Relaxed point defects in Li2MgGeO4 (Pc)

Each is one defect in a periodic cell, named by the atoms that it adds and removes. Nearby atoms may have rearranged, and its site needn't be the most stable one. Unless it was free, the lattice is the bulk crystal's, which may come from another functional.

One Mg vacancy (Ge16Li32Mg15O64), relaxed in r2SCAN:
127
Lattice="-9.9729 0 6.3432 19.9652 0 0.0321 9.9633 10.9351 -12.7025" pbc="T T T"
Li 12.363 9.914 -9.57
O 15.49 10.155 -9.584
Li 7.419 10.033 -9.512
Li 17.489 10.04 -9.52
Li 22.481 10.107 -9.476
O 10.457 10.18 -9.514
O 20.494 10.19 -9.452
O 25.41 10.175 -9.481
O 10.479 7.245 -8.092
O 15.479 7.254 -8.091
O 20.498 7.271 -8.041
O 25.437 7.251 -8.045
Mg 9.939 9.108 -7.954
Mg 14.942 9.125 -7.994
Li 7.439 7.234 -7.924
Li 12.449 7.229 -7.926
Li 22.449 7.237 -7.881
Li 17.448 7.262 -7.912
Mg 5.013 9.135 -7.925
Mg 19.976 9.14 -7.88
O 7.977 9.146 -7.775
O 18.004 9.19 -7.771
O 12.981 9.253 -7.831
O 23.032 9.381 -7.635
O 7.962 6.211 -6.364
Li 4.977 6.315 -6.367
O 12.953 6.271 -6.363
O 10.66 9.962 -6.358
O 15.627 9.967 -6.386
O 17.98 6.245 -6.328
O 22.958 6.21 -6.311
Li 9.978 6.338 -6.342
Li 19.936 6.341 -6.34
Li 14.931 6.355 -6.345
O 0.732 10.021 -6.289
O 5.709 9.983 -6.32
Ge 7.473 10.012 -6.322
Ge 12.417 10.032 -6.346
Ge 17.386 10.03 -6.343
Ge 2.468 9.945 -6.125
O 8.026 9.157 -4.885
O 12.98 9.193 -4.906
O 17.948 9.189 -4.896
Mg 7.508 7.271 -4.781
Mg 12.467 7.301 -4.782
Mg 17.445 7.302 -4.771
O 3.014 8.971 -4.8
Li 5.014 9.044 -4.764
Mg 2.436 7.152 -4.745
Li -0.072 9.159 -4.73
Li 9.992 9.158 -4.722
Li 14.947 9.164 -4.748
O 5.539 7.166 -4.628
O 10.497 7.245 -4.595
O 15.481 7.245 -4.605
O 20.444 7.207 -4.596
Li 7.49 4.598 -3.166
Li 12.445 4.585 -3.214
Li 17.448 4.603 -3.163
Ge -0.076 6.378 -3.165
O 3.201 6.382 -3.162
Ge 4.963 6.357 -3.165
Ge 14.918 6.404 -3.157
O 18.134 6.442 -3.161
O 8.19 6.457 -3.155
Li 2.493 4.578 -3.128
O 5.509 4.693 -3.137
O 10.483 4.745 -3.125
O 15.492 4.746 -3.145
O 20.462 4.717 -3.109
Ge 9.951 6.41 -3.138
O 13.162 6.502 -3.147
O 15.03 1.695 -1.929
O 10.553 1.745 -1.764
O 5.47 1.753 -1.694
O 20.511 1.774 -1.685
Li 2.46 1.944 -1.664
Mg 14.896 3.637 -1.666
Li 17.509 1.779 -1.563
Mg 4.98 3.645 -1.571
Mg 9.999 3.623 -1.61
Mg -0.007 3.655 -1.567
Li 7.453 1.771 -1.527
Li 12.485 1.861 -1.52
O 3.019 3.73 -1.412
O 8.032 3.695 -1.421
O 12.951 3.725 -1.442
O 17.974 3.678 -1.424
O 15.632 4.454 -0.053
O 8.061 0.734 0.031
O 12.949 0.777 0.035
O 17.909 0.765 -0.014
Li -0.012 0.926 0.041
Li 5.135 0.912 0.013
Li 10.018 0.868 -0.023
Li 14.946 0.872 -0.003
Ge -2.572 4.543 -0.017
O 0.702 4.529 0
O 5.716 4.533 -0.011
O 10.67 4.498 0.009
Ge 12.429 4.546 0.021
Ge 7.47 4.572 0.008
Ge 2.474 4.562 0.076
O 3.213 0.637 0.773
O 12.999 3.707 1.464
O -2.033 3.769 1.454
O 8.056 3.755 1.459
O 3.094 3.874 1.517
Mg -2.282 1.828 1.611
O 5.705 1.792 1.622
Mg 12.464 1.843 1.599
Mg 7.653 1.863 1.562
Li -4.94 3.664 1.586
Li 0.035 3.691 1.607
Li 4.955 3.716 1.579
Li 9.996 3.73 1.63
O 0.009 1.792 1.694
O 15.593 1.744 1.756
O 10.492 1.762 1.764
O 3.213 0.688 2.261
Ge 4.98 0.861 2.883
Ge -4.985 0.934 3.158
Ge -0.112 0.907 3.177
Ge 9.97 0.915 3.226
O 8.208 0.964 3.199
O 13.204 1.02 3.199
O -1.885 0.871 3.308
